Relaxed surfaces of Sc2Mg7 (R3m)

Miller indices refer to the conventional cell with roughly a = 9.7 Å, c = 15.6 Å. A slab's termination, or an adsorbate's site, needn't be the most stable one. Unless it was free, the lattice is the bulk crystal's, which may come from another functional.

A (10-11) slab (28 Mg and 8 Sc atoms), relaxed in r2SCAN with the first 12 atoms held:
36
Lattice="7.6135 0 0 -1.532 7.4578 0 0 0 27.5687" pbc="T T F"
Mg 3.393 1.357 12.346
Mg 5.435 3.861 12.346
Mg -0.185 6.359 12.387
Mg 2.36 4.284 12.703
Mg 0.244 1.876 12.766
Mg 4.293 6.842 12.766
Sc 5.402 1.803 14.825
Mg -0.185 4.319 14.802
Mg 1.813 6.77 14.802
Mg 2.268 2.292 15.214
Mg 4.293 4.775 15.214
Mg -1.301 7.269 15.224
Sc 7 0.501 7.513
Mg 1.308 3.098 7.584
Mg 3.311 5.553 7.584
Mg 3.758 1.04 7.891
Mg 5.819 3.567 7.891
Mg 0.29 5.972 7.892
Sc 1.329 0.945 9.879
Mg 3.383 3.45 9.904
Sc 5.423 5.966 9.879
Sc 5.813 1.468 10.25
Mg 0.249 3.942 10.379
Mg 2.271 6.421 10.379
Mg 1.843 4.705 17.227
Sc -0.198 2.204 17.288
Sc 3.882 7.208 17.288
Mg 2.282 0.211 17.645
Mg 6.334 5.18 17.645
Sc 4.282 2.717 17.665
Mg 7.487 0.103 19.699
Mg 1.868 2.631 19.701
Mg 3.88 5.098 19.701
Mg 4.292 0.618 19.995
Mg 6.34 3.129 19.995
Mg 0.79 5.564 20.035

A (0001) slab (28 Mg and 8 Sc atoms), relaxed in r2SCAN with the first 18 atoms held:
36
Lattice="9.6231 0 0 -4.8115 8.3338 0 0 0 22.8532" pbc="T T F"
Mg 0 3.69 10.149
Mg -1.616 6.489 10.149
Mg 1.616 6.489 10.149
Mg 1.581 0.913 10.198
Sc 4.812 0.942 10.191
Mg 8.042 0.913 10.198
Sc 3.222 3.696 10.191
Sc 6.402 3.696 10.191
Mg 4.812 6.508 10.198
Mg 0 5.556 12.656
Mg 0 0 12.804
Mg -1.602 2.781 12.789
Mg 1.602 2.781 12.789
Sc 4.812 2.778 12.807
Mg -3.204 5.556 12.789
Mg 3.204 5.556 12.789
Mg -1.602 8.331 12.789
Mg 1.602 8.331 12.789
Mg 0 0 7.449
Mg -1.575 2.762 7.607
Mg 1.575 2.762 7.607
Mg 4.812 2.778 7.633
Mg -3.207 5.589 7.607
Sc 0 5.556 7.646
Mg 3.207 5.589 7.607
Mg -1.632 8.317 7.607
Mg 1.632 8.317 7.607
Mg 4.812 0.884 15.33
Mg 3.171 3.725 15.33
Mg 6.452 3.725 15.33
Sc 1.58 0.912 15.418
Sc 8.043 0.912 15.418
Mg 0 3.697 15.41
Mg -1.61 6.485 15.41
Mg 1.61 6.485 15.41
Sc 4.812 6.51 15.418

A (02-21) slab (42 Mg and 12 Sc atoms), relaxed in r2SCAN with the first 18 atoms held:
54
Lattice="9.6231 0 0 -4.8115 10.7753 0 0 0 25.856" pbc="T T F"
Mg 0 4.521 11.476
Sc 3.222 4.563 11.481
Sc 6.402 4.563 11.481
Mg 1.602 1.807 11.699
Mg 4.812 1.822 11.7
Mg 8.021 1.807 11.699
Mg -3.196 9.556 12.798
Mg 0 9.609 12.792
Mg 3.196 9.556 12.798
Mg -1.602 6.838 13.035
Mg 1.602 6.838 13.035
Sc 4.812 6.854 13.042
Sc 4.812 3.853 14.142
Mg -1.581 3.853 14.172
Mg 1.581 3.853 14.172
Mg 0 0.963 14.345
Mg 3.204 1.091 14.38
Mg 6.419 1.091 14.38
Sc 1.582 0.226 7.519
Sc 8.041 0.226 7.519
Mg 4.812 0.183 7.604
Mg 4.812 8.307 7.65
Mg -1.625 8.287 7.758
Mg 1.625 8.287 7.758
Mg -1.593 5.252 8.762
Mg 1.593 5.252 8.762
Mg 4.812 5.362 8.859
Mg 3.209 2.532 8.989
Mg 6.414 2.532 8.989
Sc 0 2.492 9.09
Sc 4.812 10.307 10.132
Mg -1.599 10.324 10.198
Mg 1.599 10.324 10.198
Mg 0 7.439 10.343
Mg -3.208 7.564 10.367
Mg 3.208 7.564 10.367
Mg 4.812 8.85 15.497
Mg 3.192 6.13 15.611
Mg 6.431 6.13 15.611
Sc -1.576 8.894 15.553
Sc 1.576 8.894 15.553
Mg 0 6.139 15.684
Mg 0 3.065 16.821
Mg 3.178 3.103 16.822
Mg 6.445 3.103 16.822
Mg 1.625 0.358 17.039
Sc 4.812 0.398 16.983
Mg 7.998 0.358 17.039
Mg -3.221 8.076 18.072
Sc 0 8.128 18.105
Mg 3.221 8.076 18.072
Mg -1.618 5.411 18.2
Mg 1.618 5.411 18.2
Mg 4.812 5.358 18.205

A (01-12) slab (28 Mg and 8 Sc atoms), relaxed in r2SCAN with the first 18 atoms held:
36
Lattice="7.6135 0 0 0 9.6231 0 0 0 25.651" pbc="T T F"
Sc 1.33 0 10.606
Mg 1.347 3.231 10.631
Mg 1.347 6.392 10.631
Mg 5.825 3.21 11.244
Mg 5.825 6.414 11.244
Sc 5.815 0 11.259
Mg 3.393 1.616 12.481
Mg 3.345 4.812 12.503
Mg 3.393 8.007 12.481
Mg 0.244 1.602 13.148
Mg 0.244 8.021 13.148
Mg 0.231 4.812 13.157
Mg 5.435 0 14.394
Sc 5.402 3.222 14.421
Sc 5.402 6.402 14.421
Mg 2.36 0 14.948
Mg 2.268 3.204 15.045
Mg 2.268 6.419 15.045
Mg 1.732 0 7.503
Mg 1.829 3.197 7.587
Mg 1.829 6.427 7.587
Sc 6.946 1.603 8.722
Mg 7.086 4.812 8.737
Sc 6.946 8.02 8.722
Mg 3.998 4.812 9.149
Mg 3.808 1.59 9.39
Mg 3.808 8.033 9.39
Sc 7.416 4.812 16.278
Mg 7.391 1.604 16.354
Mg 7.391 8.02 16.354
Mg 4.308 1.621 16.914
Sc 4.211 4.812 16.868
Mg 4.308 8.002 16.914
Mg 1.886 0 18.013
Mg 1.836 3.196 18.11
Mg 1.836 6.427 18.11
